Relaxed structures from a DFT study of O in place of N at the 180° domain wall on (21-30) in wurtzite AlN

They can include metastable forms and reference structures, such as a clean host or a free molecule. Learned potentials proposed many of the starting structures, and made any amorphous part.

The defect with the wall at one place (Al108N107O, charge +1), relaxed in r2SCAN+rVV10:
216
Lattice="9.9454 0 0 0 8.2116 0 -0.0002 2.931 27.5021" pbc="T T T"
N 2.64 0.239 0.374
N 7.613 0.239 0.374
Al 4.555 0.251 0.379
Al 9.528 0.251 0.379
N 0.154 1.983 0.714
Al 2.069 1.97 0.716
N 5.126 1.983 0.715
Al 7.042 1.97 0.716
N 2.637 5.525 1.398
Al 4.558 5.528 1.404
N 7.61 5.525 1.397
Al 9.53 5.528 1.403
N 0.168 7.278 1.711
Al 2.054 7.271 1.701
N 5.141 7.278 1.711
Al 7.027 7.271 1.7
N 2.652 2.588 2.39
Al 4.542 2.587 2.382
N 7.625 2.588 2.39
Al 9.515 2.587 2.382
N 0.166 4.34 2.73
Al 2.058 4.345 2.72
N 5.139 4.34 2.73
Al 7.031 4.344 2.72
N 2.648 7.865 3.403
Al 4.545 7.867 3.403
N 7.621 7.865 3.402
Al 9.518 7.867 3.403
N 0.163 1.413 3.744
Al 2.06 1.411 3.74
N 5.135 1.414 3.744
Al 7.033 1.411 3.739
N 2.649 4.929 4.423
Al 4.546 4.929 4.419
N 7.622 4.929 4.422
Al 9.518 4.929 4.419
Al 7.034 6.689 4.748
N 0.163 6.689 4.759
Al 2.062 6.689 4.75
N 5.135 6.689 4.758
N 2.649 1.998 5.44
Al 4.547 1.998 5.431
N 7.622 1.998 5.438
Al 9.52 1.997 5.431
N 0.163 3.757 5.779
Al 2.061 3.757 5.769
N 5.136 3.757 5.779
Al 7.033 3.757 5.767
Al 4.547 7.276 6.444
Al 9.52 7.275 6.445
N 2.649 7.276 6.454
N 7.622 7.275 6.451
N 0.163 0.822 6.794
Al 2.061 0.823 6.784
N 5.135 0.823 6.793
Al 7.033 0.823 6.781
N 2.648 4.344 7.475
Al 4.547 4.344 7.464
N 7.622 4.344 7.472
Al 9.52 4.343 7.463
N 0.163 6.103 7.813
Al 2.06 6.104 7.797
N 5.134 6.104 7.81
Al 7.03 6.104 7.792
N 2.647 1.407 8.489
Al 4.545 1.41 8.474
N 7.621 1.407 8.486
Al 9.518 1.409 8.474
N 0.163 3.167 8.829
Al 2.06 3.165 8.81
N 5.132 3.168 8.829
Al 7.027 3.164 8.805
N 2.65 6.692 9.508
Al 4.544 6.689 9.496
N 7.625 6.694 9.497
Al 9.513 6.691 9.492
N 0.165 8.445 9.847
Al 2.057 8.448 9.837
N 5.135 8.446 9.841
Al 7.025 8.446 9.83
N 2.655 3.756 10.522
Al 4.545 3.762 10.517
N 7.625 3.754 10.511
Al 9.506 3.758 10.505
N 0.14 5.503 10.844
Al 2.074 5.5 10.815
N 5.128 5.51 10.835
Al 7.045 5.502 10.802
N 7.612 9.049 11.513
N 2.635 9.054 11.522
Al 4.555 9.064 11.503
Al 9.52 9.065 11.502
Al 2.071 2.576 11.839
Al 7.043 2.57 11.829
N 0.143 2.594 11.862
N 5.131 2.583 11.858
N 2.144 6.102 12.62
Al 5.237 6.12 12.597
N 7.171 6.101 12.598
Al 0.261 6.16 12.566
Al 2.745 7.84 12.947
N 4.659 7.844 12.941
Al 7.702 7.848 12.944
N 9.619 7.847 12.959
Al 0.258 3.138 13.626
N 2.147 3.201 13.633
Al 5.236 3.178 13.628
N 7.178 3.184 13.617
Al 2.78 4.93 13.929
N 4.662 4.933 13.935
Al 7.655 4.93 13.931
O 9.604 4.935 13.937
Al 0.275 8.463 14.618
N 2.16 8.463 14.616
Al 5.237 8.454 14.612
N 7.129 8.458 14.616
N 4.647 2.001 14.95
Al 2.757 2.007 14.956
Al 7.719 1.998 14.961
N 9.613 2.01 14.96
N 2.154 5.519 15.613
Al 5.243 5.525 15.641
N 7.157 5.52 15.621
Al 0.289 5.547 15.7
Al 2.757 7.287 15.975
N 4.652 7.278 15.966
Al 7.718 7.288 15.977
N 9.62 7.278 15.955
N 2.165 2.586 16.645
N 7.134 2.585 16.645
Al 0.274 2.581 16.665
Al 5.236 2.584 16.657
Al 2.756 4.343 16.991
N 4.652 4.349 16.977
Al 7.717 4.34 16.995
N 9.62 4.345 16.964
Al 0.265 7.868 17.676
N 2.16 7.863 17.656
Al 5.236 7.865 17.672
N 7.135 7.864 17.659
Al 2.752 9.623 18.011
N 4.648 9.623 17.998
Al 7.719 9.624 18.012
N 9.618 9.623 17.996
Al 0.264 4.931 18.691
N 2.16 4.931 18.668
Al 5.236 4.932 18.687
N 7.135 4.931 18.672
Al 2.75 6.691 19.024
N 4.647 6.691 19.013
Al 7.721 6.691 19.026
N 9.62 6.689 19.009
Al 0.263 10.207 19.705
N 2.16 10.208 19.691
Al 5.235 10.209 19.704
N 7.132 10.209 19.692
Al 2.749 3.756 20.038
N 4.646 3.758 20.027
Al 7.719 3.756 20.04
N 9.618 3.756 20.024
Al 0.262 7.276 20.718
N 2.159 7.276 20.706
Al 5.234 7.277 20.718
N 7.132 7.276 20.707
N 4.646 9.036 21.047
N 9.618 9.035 21.046
Al 2.748 9.035 21.056
Al 7.72 9.035 21.057
Al 0.261 4.343 21.731
N 2.158 4.343 21.72
Al 5.233 4.343 21.732
N 7.131 4.343 21.721
Al 2.748 6.102 22.07
N 4.645 6.102 22.061
Al 7.72 6.102 22.07
N 9.618 6.101 22.06
N 2.159 9.622 22.741
N 7.131 9.622 22.742
Al 0.26 9.621 22.751
Al 5.232 9.622 22.751
Al 2.749 3.17 23.081
N 4.645 3.171 23.077
Al 7.721 3.17 23.082
N 9.618 3.171 23.076
Al 0.261 6.688 23.761
N 2.159 6.686 23.755
Al 5.234 6.689 23.761
N 7.132 6.686 23.756
Al 2.749 8.444 24.098
N 4.646 8.446 24.097
Al 7.722 8.444 24.098
N 9.618 8.446 24.097
Al 0.263 3.755 24.78
N 2.155 3.759 24.769
Al 5.236 3.755 24.78
N 7.128 3.759 24.769
Al 2.752 5.513 25.118
N 4.642 5.511 25.11
Al 7.724 5.513 25.118
N 9.615 5.511 25.109
Al 0.267 9.04 25.8
N 2.153 9.033 25.788
Al 5.239 9.04 25.8
N 7.126 9.033 25.789
Al 2.736 10.783 26.097
N 4.656 10.786 26.102
Al 7.709 10.783 26.097
N 9.629 10.786 26.102
Al 0.252 6.129 26.784
N 2.167 6.117 26.785
Al 5.225 6.129 26.785
N 7.14 6.117 26.785
Al 2.738 7.848 27.121
Al 7.711 7.848 27.121
N 4.653 7.86 27.126
N 9.626 7.86 27.125

The defect with the wall at one place (Al108N107O, charge +1), relaxed in r2SCAN+rVV10:
216
Lattice="9.9454 0 0 0 8.2116 0 -0.0002 2.931 27.5021" pbc="T T T"
N 2.641 0.239 0.375
N 7.614 0.239 0.375
Al 4.556 0.251 0.38
Al 9.529 0.25 0.379
N 0.154 1.982 0.715
Al 2.07 1.97 0.717
N 5.127 1.982 0.715
Al 7.043 1.97 0.717
N 2.639 5.525 1.398
Al 4.559 5.528 1.403
N 7.612 5.525 1.398
Al 9.532 5.528 1.403
N 0.17 7.277 1.712
Al 2.056 7.271 1.701
N 5.142 7.277 1.712
Al 7.029 7.271 1.701
N 2.654 2.588 2.391
Al 4.545 2.587 2.383
N 7.627 2.588 2.391
Al 9.517 2.586 2.383
N 0.169 4.34 2.73
Al 2.06 4.345 2.72
N 5.141 4.34 2.73
Al 7.033 4.345 2.72
N 2.651 7.864 3.404
Al 4.548 7.867 3.403
N 7.624 7.864 3.404
Al 9.521 7.866 3.404
N 0.166 1.413 3.745
Al 2.063 1.411 3.74
N 5.138 1.413 3.745
Al 7.036 1.411 3.74
N 2.653 4.929 4.423
Al 4.549 4.929 4.419
N 7.626 4.929 4.422
Al 9.522 4.929 4.419
N 0.167 6.689 4.761
Al 2.066 6.689 4.752
N 5.139 6.689 4.76
Al 7.038 6.689 4.751
N 2.653 1.997 5.44
Al 4.551 1.998 5.431
N 7.626 1.997 5.44
Al 9.524 1.997 5.432
N 0.168 3.756 5.779
Al 2.065 3.757 5.769
N 5.14 3.757 5.778
Al 7.037 3.757 5.767
Al 4.551 7.277 6.446
Al 9.524 7.276 6.447
N 2.653 7.276 6.456
N 7.627 7.275 6.456
N 0.167 0.823 6.797
Al 2.065 0.824 6.785
N 5.14 0.824 6.795
Al 7.037 0.823 6.784
N 2.654 4.344 7.472
Al 4.551 4.343 7.461
N 7.627 4.343 7.471
Al 9.524 4.342 7.461
N 0.168 6.101 7.815
Al 2.067 6.103 7.8
N 5.14 6.103 7.811
Al 7.038 6.101 7.799
N 2.652 1.411 8.491
Al 4.551 1.41 8.479
N 7.626 1.409 8.49
Al 9.525 1.409 8.48
N 0.168 3.17 8.828
Al 2.066 3.171 8.811
N 5.138 3.171 8.826
Al 7.033 3.169 8.807
N 2.65 6.688 9.509
Al 4.549 6.691 9.49
N 7.628 6.685 9.509
Al 9.525 6.692 9.49
Al 2.064 8.448 9.831
N 5.136 8.448 9.845
Al 7.032 8.444 9.826
N 0.166 8.448 9.853
N 2.656 3.762 10.519
Al 4.55 3.755 10.512
N 7.628 3.76 10.514
Al 9.515 3.752 10.504
Al 7.029 5.508 10.842
N 0.169 5.504 10.874
Al 2.067 5.514 10.854
N 5.144 5.513 10.858
N 2.652 9.042 11.541
Al 4.543 9.042 11.532
N 7.633 9.029 11.534
Al 9.515 9.042 11.534
Al 2.075 2.582 11.833
N 5.131 2.575 11.849
Al 7.048 2.567 11.821
N 0.141 2.587 11.859
N 2.638 6.116 12.539
Al 4.555 6.138 12.513
N 7.635 6.11 12.542
Al 9.512 6.165 12.484
N 0.155 7.854 12.881
Al 2.079 7.854 12.865
N 5.131 7.86 12.867
Al 7.039 7.859 12.862
Al 0.254 3.147 13.62
N 2.143 3.199 13.628
Al 5.237 3.174 13.617
N 7.171 3.174 13.609
Al 2.781 4.906 13.963
N 4.691 4.919 13.953
Al 7.601 4.917 13.952
O 9.607 4.912 13.966
N 2.17 8.47 14.639
Al 5.221 8.462 14.648
N 7.145 8.461 14.638
Al 0.257 8.472 14.653
N 4.642 2.005 14.947
Al 2.756 2.002 14.952
Al 7.721 1.992 14.957
N 9.609 2.016 14.957
N 2.143 5.521 15.61
Al 5.24 5.526 15.641
N 7.145 5.525 15.629
Al 0.279 5.54 15.68
Al 2.752 7.288 15.967
N 4.642 7.273 15.968
Al 7.717 7.29 15.974
N 9.611 7.27 15.954
N 2.161 2.589 16.642
N 7.13 2.588 16.641
Al 0.27 2.586 16.664
Al 5.233 2.589 16.655
Al 2.75 4.344 16.993
Al 7.715 4.34 16.998
N 9.616 4.347 16.964
N 4.645 4.351 16.979
Al 0.262 7.865 17.676
N 2.156 7.86 17.654
Al 5.233 7.864 17.675
N 7.131 7.862 17.659
Al 2.747 9.622 18.006
N 4.644 9.624 17.994
Al 7.714 9.624 18.008
N 9.615 9.622 17.992
Al 0.259 4.932 18.689
N 2.154 4.932 18.668
Al 5.231 4.933 18.688
N 7.13 4.931 18.673
Al 2.745 6.691 19.024
N 4.643 6.691 19.014
Al 7.716 6.691 19.026
N 9.614 6.689 19.009
Al 0.259 10.207 19.702
N 2.155 10.208 19.688
Al 5.23 10.209 19.702
N 7.128 10.209 19.69
Al 2.744 3.756 20.037
N 4.641 3.757 20.027
Al 7.715 3.756 20.04
N 9.614 3.756 20.022
Al 0.258 7.276 20.718
N 2.155 7.276 20.705
Al 5.23 7.277 20.719
N 7.128 7.276 20.707
N 4.642 9.036 21.046
N 9.614 9.035 21.044
Al 2.744 9.035 21.055
Al 7.716 9.035 21.056
Al 0.257 4.342 21.73
N 2.155 4.343 21.719
Al 5.23 4.343 21.732
N 7.128 4.343 21.721
Al 2.744 6.102 22.069
N 4.641 6.102 22.061
Al 7.716 6.102 22.07
N 9.614 6.101 22.059
Al 0.257 9.621 22.749
N 2.156 9.621 22.74
Al 5.229 9.622 22.75
N 7.128 9.622 22.741
Al 2.746 3.17 23.081
N 4.642 3.171 23.077
Al 7.718 3.17 23.082
N 9.615 3.17 23.075
Al 0.259 6.688 23.76
N 2.156 6.686 23.755
Al 5.231 6.688 23.761
N 7.129 6.686 23.756
Al 2.747 8.444 24.097
N 4.644 8.446 24.097
Al 7.72 8.444 24.098
N 9.616 8.446 24.096
Al 0.262 3.754 24.78
N 2.153 3.759 24.769
Al 5.234 3.755 24.78
N 7.126 3.759 24.77
Al 2.75 5.512 25.118
N 4.64 5.511 25.11
Al 7.723 5.512 25.118
N 9.613 5.511 25.109
Al 0.266 9.039 25.799
N 2.152 9.033 25.788
Al 5.238 9.039 25.8
N 7.125 9.033 25.789
Al 2.735 10.783 26.097
N 4.655 10.785 26.102
Al 7.708 10.783 26.097
N 9.628 10.785 26.102
Al 0.252 6.128 26.784
N 2.167 6.117 26.785
Al 5.224 6.129 26.785
N 7.14 6.117 26.786
Al 2.738 7.848 27.121
Al 7.711 7.848 27.121
N 4.653 7.859 27.125
N 9.626 7.86 27.125

The defect with the wall at one place (Al108N107O, charge +1), relaxed in r2SCAN+rVV10:
216
Lattice="9.9454 0 0 0 8.2116 0 -0.0002 2.931 27.5021" pbc="T T T"
N 2.644 0.24 0.376
N 7.617 0.239 0.376
Al 4.559 0.251 0.381
Al 9.532 0.251 0.381
N 0.158 1.983 0.716
Al 2.073 1.97 0.717
N 5.13 1.983 0.716
Al 7.046 1.97 0.717
N 2.642 5.526 1.399
Al 4.562 5.528 1.405
N 7.615 5.526 1.399
Al 9.535 5.528 1.404
N 0.173 7.278 1.713
Al 2.059 7.271 1.702
N 5.146 7.278 1.713
Al 7.032 7.271 1.703
N 2.657 2.588 2.391
Al 4.548 2.587 2.384
N 7.63 2.588 2.391
Al 9.52 2.587 2.384
N 0.172 4.34 2.732
Al 2.063 4.345 2.721
N 5.144 4.341 2.732
Al 7.036 4.345 2.721
N 2.654 7.865 3.405
Al 4.551 7.867 3.404
N 7.627 7.865 3.405
Al 9.523 7.867 3.405
N 0.168 1.413 3.746
Al 2.066 1.411 3.74
N 5.141 1.414 3.745
Al 7.039 1.411 3.741
N 2.656 4.929 4.424
Al 4.552 4.93 4.42
N 7.628 4.929 4.424
Al 9.525 4.929 4.42
N 0.169 6.689 4.762
Al 2.069 6.69 4.752
N 5.142 6.69 4.761
Al 7.041 6.69 4.753
N 2.656 1.998 5.44
Al 4.554 1.998 5.432
N 7.629 1.998 5.44
Al 9.527 1.998 5.432
N 0.17 3.757 5.78
Al 2.068 3.758 5.77
N 5.143 3.757 5.78
Al 7.04 3.758 5.77
Al 4.555 7.277 6.447
Al 9.527 7.276 6.448
N 2.656 7.276 6.456
N 7.63 7.275 6.458
N 0.171 0.823 6.795
Al 2.068 0.824 6.783
N 5.143 0.824 6.794
Al 7.04 0.824 6.784
N 2.657 4.344 7.473
Al 4.554 4.345 7.463
N 7.63 4.344 7.474
Al 9.526 4.343 7.462
N 0.171 6.102 7.817
Al 2.069 6.103 7.799
N 5.143 6.104 7.814
Al 7.041 6.103 7.802
N 2.656 1.411 8.488
Al 4.555 1.411 8.477
N 7.63 1.41 8.489
Al 9.527 1.41 8.476
N 0.171 3.169 8.828
Al 2.07 3.169 8.813
N 5.142 3.17 8.828
Al 7.038 3.169 8.813
N 2.654 6.69 9.508
Al 4.555 6.692 9.495
N 7.63 6.69 9.514
Al 9.527 6.692 9.495
N 0.17 8.451 9.849
Al 2.068 8.451 9.828
N 5.142 8.452 9.844
Al 7.038 8.452 9.831
N 2.657 3.756 10.521
Al 4.556 3.757 10.508
N 7.626 3.755 10.521
Al 9.519 3.754 10.5
Al 2.069 5.51 10.839
Al 7.034 5.511 10.845
N 0.169 5.507 10.877
N 5.139 5.517 10.864
N 2.658 9.042 11.534
Al 4.553 9.035 11.53
N 7.635 9.042 11.539
Al 9.522 9.036 11.529
N 0.175 2.592 11.877
Al 2.068 2.582 11.861
N 5.144 2.582 11.879
Al 7.035 2.585 11.869
Al 4.544 6.116 12.544
Al 9.505 6.143 12.513
N 2.643 6.105 12.551
N 7.644 6.095 12.566
N 0.159 7.848 12.873
Al 2.083 7.864 12.854
N 5.128 7.853 12.864
Al 7.046 7.858 12.857
Al 4.551 3.188 13.54
N 7.642 3.213 13.545
Al 9.53 3.162 13.528
N 2.616 3.185 13.553
O 0.18 4.928 13.873
Al 2.183 4.927 13.89
N 5.096 4.93 13.889
Al 7.005 4.92 13.877
Al 0.263 8.473 14.644
N 2.171 8.453 14.635
Al 5.229 8.465 14.642
N 7.147 8.463 14.632
Al 2.743 1.967 14.991
N 4.654 1.985 14.972
Al 7.712 1.981 14.986
N 9.641 2.002 14.972
N 2.151 5.523 15.639
N 7.15 5.527 15.643
Al 0.271 5.548 15.716
Al 5.228 5.533 15.677
Al 2.76 7.283 15.969
N 4.641 7.277 15.968
Al 7.72 7.278 15.963
N 9.613 7.275 15.952
N 7.13 2.593 16.646
Al 0.273 2.584 16.659
N 2.159 2.589 16.651
Al 5.238 2.588 16.651
Al 2.755 4.339 16.996
N 4.64 4.345 16.983
Al 7.716 4.348 16.986
N 9.615 4.342 16.967
Al 0.263 7.87 17.676
N 2.158 7.862 17.654
Al 5.239 7.868 17.675
N 7.136 7.865 17.654
Al 2.752 9.621 18.015
N 4.648 9.626 17.998
Al 7.718 9.624 18.011
N 9.617 9.625 17.995
Al 0.262 4.93 18.693
N 2.157 4.931 18.671
Al 5.236 4.931 18.692
N 7.134 4.93 18.672
Al 2.748 6.691 19.024
N 4.646 6.691 19.012
Al 7.718 6.691 19.022
N 9.618 6.689 19.007
Al 0.262 10.207 19.704
N 2.159 10.208 19.692
Al 5.234 10.21 19.704
N 7.132 10.209 19.692
Al 2.748 3.756 20.04
N 4.645 3.758 20.029
Al 7.719 3.757 20.039
N 9.617 3.756 20.025
Al 0.261 7.276 20.717
N 2.159 7.276 20.706
Al 5.234 7.277 20.718
N 7.132 7.276 20.706
N 4.646 9.036 21.047
N 9.618 9.034 21.046
Al 2.748 9.035 21.057
Al 7.72 9.035 21.056
Al 0.261 4.342 21.732
N 2.158 4.343 21.721
Al 5.234 4.343 21.733
N 7.132 4.343 21.722
Al 2.748 6.102 22.07
N 4.646 6.102 22.062
Al 7.72 6.102 22.07
N 9.618 6.101 22.06
N 2.16 9.622 22.742
N 7.133 9.622 22.742
Al 0.261 9.621 22.751
Al 5.233 9.622 22.751
Al 2.75 3.17 23.082
N 4.646 3.171 23.078
Al 7.722 3.17 23.082
N 9.619 3.17 23.077
Al 0.263 6.688 23.761
N 2.16 6.686 23.756
Al 5.236 6.689 23.762
N 7.133 6.686 23.756
Al 2.751 8.444 24.099
N 4.648 8.446 24.098
Al 7.724 8.444 24.099
N 9.62 8.446 24.097
Al 0.266 3.755 24.781
N 2.157 3.759 24.77
Al 5.238 3.755 24.782
N 7.13 3.759 24.77
Al 2.754 5.513 25.119
N 4.644 5.511 25.111
Al 7.727 5.513 25.119
N 9.617 5.511 25.11
Al 0.269 9.04 25.801
N 2.156 9.033 25.79
Al 5.242 9.04 25.801
N 7.129 9.033 25.79
Al 2.739 10.783 26.098
N 4.659 10.786 26.103
Al 7.712 10.783 26.098
N 9.632 10.786 26.103
Al 0.256 6.129 26.785
N 2.171 6.117 26.786
Al 5.228 6.129 26.785
N 7.144 6.117 26.786
Al 2.742 7.849 27.122
Al 7.715 7.849 27.122
N 4.657 7.86 27.127
N 9.629 7.86 27.126

The defect with the wall at one place (Al108N107O, charge +1), relaxed in r2SCAN+rVV10:
216
Lattice="9.9454 0 0 0 8.2116 0 -0.0002 2.931 27.5021" pbc="T T T"
N 2.644 0.24 0.375
N 7.617 0.24 0.376
Al 4.559 0.251 0.38
Al 9.532 0.251 0.38
N 0.158 1.983 0.716
Al 2.073 1.97 0.717
N 5.131 1.983 0.716
Al 7.046 1.97 0.717
N 2.642 5.526 1.399
Al 4.562 5.528 1.405
N 7.615 5.526 1.399
Al 9.535 5.528 1.405
N 0.172 7.278 1.713
Al 2.059 7.272 1.702
N 5.145 7.278 1.712
Al 7.032 7.272 1.702
N 2.657 2.589 2.391
Al 4.548 2.587 2.384
N 7.63 2.589 2.392
Al 9.52 2.587 2.384
N 0.172 4.341 2.732
Al 2.063 4.345 2.721
N 5.144 4.341 2.732
Al 7.036 4.345 2.722
N 2.654 7.865 3.404
Al 4.551 7.867 3.404
N 7.627 7.865 3.405
Al 9.523 7.867 3.405
N 0.168 1.414 3.746
Al 2.066 1.411 3.74
N 5.141 1.414 3.745
Al 7.039 1.411 3.741
N 2.655 4.929 4.424
Al 4.552 4.93 4.42
N 7.628 4.929 4.424
Al 9.524 4.93 4.42
N 0.169 6.69 4.761
Al 2.068 6.69 4.751
N 5.142 6.69 4.76
Al 7.041 6.69 4.753
N 2.656 1.998 5.44
Al 4.554 1.999 5.432
N 7.629 1.998 5.441
Al 9.526 1.998 5.432
N 0.17 3.757 5.781
Al 2.068 3.758 5.769
N 5.142 3.758 5.78
Al 7.04 3.758 5.771
Al 4.554 7.277 6.446
Al 9.526 7.277 6.447
N 2.656 7.277 6.455
N 7.629 7.276 6.457
N 0.17 0.824 6.797
Al 2.068 0.824 6.784
N 5.142 0.825 6.795
Al 7.04 0.824 6.785
N 2.656 4.344 7.473
Al 4.554 4.345 7.463
N 7.629 4.344 7.475
Al 9.526 4.343 7.463
N 0.17 6.103 7.816
Al 2.069 6.104 7.798
N 5.143 6.104 7.811
Al 7.04 6.104 7.801
N 2.655 1.411 8.489
Al 4.554 1.412 8.477
N 7.629 1.411 8.491
Al 9.526 1.411 8.477
N 0.17 3.171 8.831
Al 2.069 3.17 8.813
N 5.141 3.171 8.829
Al 7.037 3.17 8.814
N 2.654 6.691 9.505
Al 4.554 6.692 9.491
N 7.63 6.69 9.511
Al 9.525 6.692 9.492
N 0.169 8.45 9.85
Al 2.068 8.45 9.83
N 5.141 8.45 9.844
Al 7.038 8.451 9.834
N 2.655 3.759 10.522
Al 4.555 3.758 10.511
N 7.625 3.758 10.523
Al 9.519 3.755 10.504
Al 2.068 5.515 10.838
Al 7.035 5.516 10.845
N 0.169 5.511 10.875
N 5.14 5.521 10.861
N 2.651 9.037 11.536
Al 4.553 9.037 11.524
N 7.629 9.036 11.542
Al 9.523 9.039 11.525
N 0.168 2.597 11.885
Al 2.068 2.582 11.856
N 5.138 2.584 11.879
Al 7.033 2.583 11.862
N 2.64 6.11 12.548
Al 4.546 6.112 12.539
Al 9.51 6.137 12.513
N 7.643 6.098 12.565
N 0.172 7.852 12.899
Al 2.065 7.873 12.889
N 5.142 7.858 12.887
Al 7.031 7.867 12.893
Al 9.506 3.137 13.56
N 2.642 3.172 13.565
Al 4.543 3.165 13.568
N 7.643 3.194 13.569
O 0.175 4.922 13.869
Al 2.193 4.927 13.882
N 5.09 4.926 13.883
Al 7.004 4.923 13.868
N 2.642 8.466 14.56
Al 4.561 8.477 14.56
N 7.619 8.477 14.559
Al 9.527 8.489 14.562
N 0.162 2.017 14.896
Al 2.08 1.983 14.906
N 5.128 1.999 14.898
Al 7.041 1.993 14.902
N 2.151 5.515 15.633
N 7.146 5.52 15.637
Al 0.275 5.547 15.705
Al 5.23 5.534 15.67
Al 2.745 7.259 15.999
N 4.654 7.261 15.989
Al 7.706 7.255 15.994
N 9.631 7.259 15.973
Al 0.257 2.593 16.693
N 2.173 2.592 16.672
Al 5.224 2.596 16.689
N 7.145 2.596 16.67
Al 2.759 4.332 16.992
N 4.639 4.348 16.982
Al 7.72 4.34 16.982
N 9.614 4.346 16.964
Al 0.266 7.868 17.67
N 2.154 7.864 17.658
Al 5.24 7.867 17.67
N 7.132 7.868 17.658
Al 2.754 9.621 18.009
N 4.643 9.619 18.001
Al 7.721 9.625 18.006
N 9.614 9.618 17.997
Al 0.263 4.935 18.692
N 2.158 4.933 18.667
Al 5.238 4.936 18.692
N 7.136 4.933 18.669
Al 2.75 6.69 19.028
N 4.647 6.693 19.015
Al 7.72 6.691 19.026
N 9.619 6.691 19.009
Al 0.263 10.206 19.707
N 2.159 10.206 19.692
Al 5.236 10.208 19.707
N 7.133 10.207 19.692
Al 2.748 3.756 20.036
N 4.646 3.757 20.026
Al 7.718 3.756 20.036
N 9.618 3.755 20.022
Al 0.262 7.276 20.718
N 2.159 7.276 20.707
Al 5.235 7.277 20.72
N 7.133 7.276 20.707
N 4.646 9.036 21.049
N 9.618 9.034 21.047
Al 2.748 9.035 21.058
Al 7.72 9.036 21.057
Al 0.261 4.342 21.731
N 2.159 4.343 21.72
Al 5.234 4.343 21.732
N 7.133 4.343 21.72
Al 2.748 6.101 22.07
N 4.646 6.102 22.062
Al 7.721 6.101 22.07
N 9.619 6.101 22.06
N 2.16 9.621 22.743
N 7.133 9.622 22.743
Al 0.261 9.621 22.752
Al 5.234 9.622 22.752
Al 2.75 3.17 23.081
N 4.646 3.171 23.078
Al 7.722 3.17 23.082
N 9.619 3.171 23.076
Al 0.263 6.688 23.761
N 2.161 6.686 23.756
Al 5.236 6.688 23.762
N 7.134 6.686 23.756
Al 2.751 8.444 24.099
N 4.648 8.446 24.099
Al 7.724 8.444 24.099
N 9.62 8.446 24.098
Al 0.266 3.755 24.78
N 2.157 3.759 24.77
Al 5.238 3.755 24.781
N 7.13 3.759 24.77
Al 2.754 5.512 25.119
N 4.645 5.511 25.111
Al 7.727 5.512 25.119
N 9.617 5.511 25.11
Al 0.27 9.039 25.801
N 2.156 9.033 25.79
Al 5.242 9.04 25.801
N 7.129 9.033 25.79
Al 2.739 10.783 26.098
N 4.659 10.786 26.103
Al 7.712 10.783 26.098
N 9.632 10.786 26.103
Al 0.256 6.129 26.785
N 2.171 6.117 26.786
Al 5.228 6.129 26.785
N 7.144 6.117 26.786
Al 2.742 7.849 27.122
Al 7.715 7.849 27.122
N 4.657 7.86 27.127
N 9.63 7.86 27.127
